Relaxed structures from a DFT study of these cases:
- solid Zn(C13H30N3S)2 (C13H30N3S has SMILES CC(C)(C)N=S(C)(=NC(C)(C)C)[N-]C(C)(C)C); molecular crystal, 2 formula units per primitive cell, an ordered model of a disordered crystal
- gaseous Zn(C13H30N3S)2 (C13H30N3S has SMILES CC(C)(C)N=S(C)(=NC(C)(C)C)[N-]C(C)(C)C); 2 formula units per primitive cell, an ordered model of a disordered crystal

They can include metastable forms, forms that only their symmetry keeps from distorting, and reference structures, such as a clean host or a free molecule. Many lattices were held, and may come from another functional.

The crystal (Zn(C13H30N3S)2), relaxed in rev-vdW-DF2 with the lattice free:
{"group": "C2/c", "cell": {"a": 25.24, "b": 8.728, "c": 17.642, "beta": 124.57}, "sites": [["C", "8f", 0.0128, 0.0154, 0.1394], ["C", "8f", 0.056, 0.4471, 0.4656], ["C", "8f", 0.0793, 0.0922, 0.1973], ["C", "8f", 0.08, 0.3377, 0.8967], ["C", "8f", 0.0943, 0.1597, 0.1308], ["C", "8f", 0.0989, 0.4976, 0.434], ["C", "8f", 0.1294, 0.0316, 0.756], ["C", "8f", 0.1333, 0.4584, 0.7242], ["C", "8f", 0.1661, 0.1498, 0.4358], ["C", "8f", 0.1694, 0.4948, 0.5176], ["C", "8f", 0.1974, 0.4859, 0.3098], ["C", "8f", 0.23, 0.3793, 0.8776], ["C", "8f", 0.2426, 0.4355, 0.2823], ["H", "8f", 0.0003, 0.0369, 0.684], ["H", "8f", 0.0051, 0.4473, 0.407], ["H", "8f", 0.0124, 0.0746, 0.5952], ["H", "8f", 0.0243, 0.1009, 0.4051], ["H", "8f", 0.0292, 0.3341, 0.8375], ["H", "8f", 0.0577, 0.2448, 0.0849], ["H", "8f", 0.0617, 0.475, 0.0188], ["H", "8f", 0.0688, 0.3303, 0.4946], ["H", "8f", 0.0862, 0.2589, 0.9501], ["H", "8f", 0.0944, 0.0681, 0.0876], ["H", "8f", 0.1012, 0.4132, 0.7427], ["H", "8f", 0.108, 0.4484, 0.1746], ["H", "8f", 0.1097, 0.296, 0.8733], ["H", "8f", 0.1189, 0.0878, 0.8019], ["H", "8f", 0.1263, 0.0976, 0.4354], ["H", "8f", 0.1284, 0.1199, 0.7105], ["H", "8f", 0.1419, 0.2146, 0.1687], ["H", "8f", 0.1424, 0.3665, 0.6901], ["H", "8f", 0.1764, 0.4135, 0.0655], ["H", "8f", 0.1785, 0.0159, 0.2973], ["H", "8f", 0.1818, 0.3858, 0.5555], ["H", "8f", 0.1909, 0.0637, 0.4215], ["H", "8f", 0.2001, 0.3356, 0.8999], ["H", "8f", 0.2016, 0.2039, 0.5021], ["H", "8f", 0.2031, 0.4861, 0.998], ["H", "8f", 0.2108, 0.1018, 0.6563], ["H", "8f", 0.2221, 0.339, 0.2335], ["H", "8f", 0.2231, 0.0859, 0.0609], ["H", "8f", 0.2382, 0.2841, 0.8443], ["H", "8f", 0.2487, 0.031, 0.2503], ["N", "8f", 0.073, 0.2116, 0.2515], ["N", "8f", 0.0831, 0.3969, 0.3561], ["N", "8f", 0.1922, 0.3534, 0.3579], ["S", "8f", 0.1308, 0.2912, 0.3456], ["Zn", "4e", 0, 0.3104, 0.25]]}

A free molecule (26 C, 60 H, 6 N, 2 S and 1 Zn atoms), relaxed in rev-vdW-DF2:
95
pbc="F F F"
H -4.84 1.278 -2.809
H -4.991 0.21 -4.23
H -4.374 1.879 -4.417
H -2.315 1.022 -5.581
H -3.017 -0.616 -5.434
H -1.361 -0.303 -4.864
H -3.5 -1.563 -3.152
H -3.397 -0.55 -1.691
H -1.907 -1.113 -2.485
H 4.824 -1.163 2.886
H 5.352 -2.822 2.498
H 4.459 -2.489 4.013
H 2.762 -4.255 3.437
H 3.738 -4.597 1.978
H 1.994 -4.277 1.828
H 2.38 -2.31 0.216
H 4.1 -2.782 0.271
H 3.625 -1.097 0.599
H -3.845 3.959 0.58
H -3.308 3.646 -1.084
H -2.131 4.19 0.158
H -3.224 2.434 2.467
H -1.49 2.636 2.066
H -2.201 1 2.159
H -4.352 1.332 -0.906
H -3.886 0.237 0.426
H -4.857 1.697 0.76
H 2.633 1.667 -1.847
H 3.316 0.337 -2.83
H 2.597 -0.008 -1.231
H 1.045 -1.705 -2.244
H 1.812 -1.404 -3.829
H 0.039 -1.296 -3.656
H 0.051 1.321 -4.479
H 1.724 0.816 -4.828
H 1.432 2.278 -3.874
H 1.683 2.751 0.328
H 2.368 3.756 1.638
H 0.692 3.139 1.762
H 1.261 2.103 4.014
H 2.921 2.726 3.851
H 2.666 0.994 4.161
H 4.099 0.495 2.118
H 4.312 2.241 1.851
H 3.686 1.212 0.535
H -2.648 -1.559 1.918
H -2.373 -1.614 0.155
H -2.938 -3.076 1.014
H -0.413 -2.871 -0.79
H -1.017 -4.345 0.017
H 0.667 -3.812 0.27
H -1.227 -4.413 2.443
H -1.34 -2.948 3.43
H 0.263 -3.591 2.973
H 0.145 3.572 -1.265
H -1.404 4.072 -2.056
H -0.064 3.445 -3.059
H -0.206 -1.491 4.355
H -0.66 0.148 3.731
H 0.853 -0.092 4.695
N -2.161 1.647 -3.036
N 2.173 -1.739 2.975
N -1.587 1.494 -0.327
N 0.115 0.715 -1.757
N 1.303 0.558 1.687
N -0.027 -1.353 1.334
C -4.374 0.994 -3.763
C -2.369 0.127 -4.942
C -2.932 -0.754 -2.664
C 4.544 -2.223 2.948
C 2.904 -3.997 2.376
C 3.332 -2.145 0.742
C -3.016 3.562 -0.026
C -2.394 2.043 1.857
C -4.038 1.289 0.144
C 2.505 0.612 -2.135
C 0.996 -1.09 -3.156
C 1.066 1.258 -4.065
C 1.711 2.9 1.42
C 2.265 1.87 3.628
C 3.67 1.375 1.622
C -2.287 -2.189 1.09
C -0.367 -3.463 0.138
C -0.766 -3.43 2.625
C -2.933 0.496 -3.558
C 3.209 -2.495 2.233
C -2.75 2.1 0.363
C 1.13 0.399 -2.79
C 2.234 1.63 2.11
C -0.825 -2.603 1.329
C -0.558 3.378 -2.085
C 0.165 -0.536 3.97
S -1.166 1.687 -1.874
S 1.051 -0.857 2.425
Zn -0.042 0.306 0.203

A free molecule (26 C, 60 H, 6 N, 2 S and 1 Zn atoms), relaxed in rev-vdW-DF2:
95
pbc="F F F"
H -4.166 3.67 1.558
H -4.927 4.212 0.037
H -3.693 5.229 0.84
H -2.368 5.303 -1.325
H -3.668 4.323 -2.064
H -1.975 3.787 -2.181
H -4.218 2.052 -1.11
H -3.458 1.48 0.4
H -2.506 1.547 -1.103
H 3.379 -5.085 -2.1
H 4.212 -3.691 -1.372
H 4.15 -3.858 -3.148
H 1.198 -4.77 -3.362
H 2.056 -3.588 -4.393
H 0.533 -3.13 -3.594
H 1.622 -1.144 -2.44
H 3.105 -1.545 -3.348
H 3.164 -1.346 -1.575
H -2.807 -0.515 2.304
H -2.414 -0.589 4.049
H -1.21 -1.106 2.832
H -3.444 1.876 2.607
H -2.28 3.085 3.193
H -2.953 1.875 4.32
H 0.512 0.577 3.801
H -0.017 2.239 4.162
H -0.738 0.876 5.039
H 3.039 2.421 -2.206
H 2.514 0.938 -1.359
H 2.914 2.402 -0.422
H 0.407 0.868 -2.764
H 0.954 2.333 -3.626
H -0.662 2.287 -2.864
H -0.04 4.445 -1.344
H 1.396 4.391 -2.401
H 1.599 4.444 -0.644
H 1.282 -1.395 3.384
H 2.946 -1.882 3.805
H 1.83 -3.065 3.098
H 3.335 -3.566 1.034
H 4.518 -2.588 1.947
H 4.156 -2.2 0.246
H 4.045 -0.155 2.485
H 2.443 0.544 2.108
H 3.579 0.163 0.786
H -3.839 -2.057 -0.998
H -2.899 -2.409 0.483
H -2.903 -0.76 -0.199
H -0.866 -1.591 -3.255
H -1.69 -0.283 -2.372
H -2.65 -1.56 -3.169
H -2.581 -3.851 -2.345
H -1.948 -4.286 -0.751
H -0.824 -4.052 -2.115
H 1.41 2.905 2.126
H 0.021 3.877 2.768
H 0.872 4.423 1.295
H 1.062 -4.371 1.57
H -0.403 -4.637 0.583
H -0.413 -3.36 1.868
N -1.633 3.641 0.592
N 1.527 -3.592 -1.02
N -0.904 1.187 1.614
N 0.263 1.852 -0.322
N 1.486 -1.452 0.717
N -0.479 -1.753 -0.547
C -3.986 4.193 0.609
C -2.708 4.275 -1.524
C -3.287 2.058 -0.519
C 3.585 -4.01 -2.215
C 1.46 -3.706 -3.473
C 2.556 -1.725 -2.408
C -2.008 -0.376 3.047
C -2.597 2.037 3.29
C -0.358 1.2 4.056
C 2.455 2.036 -1.354
C 0.385 1.968 -2.755
C 0.971 4.035 -1.449
C 2.137 -2.011 3.068
C 3.716 -2.547 1.192
C 3.21 -0.171 1.767
C -2.906 -1.83 -0.455
C -1.724 -1.358 -2.607
C -1.745 -3.682 -1.649
C -2.877 3.504 -0.204
C 2.263 -3.224 -2.253
C -1.456 1.056 2.981
C 0.989 2.497 -1.444
C 2.616 -1.585 1.664
C -1.677 -2.183 -1.31
C 0.557 3.547 1.871
C 0.189 -3.887 1.116
S -0.571 2.572 0.849
S 0.763 -2.659 -0.079
Zn 0.092 -0.042 0.368
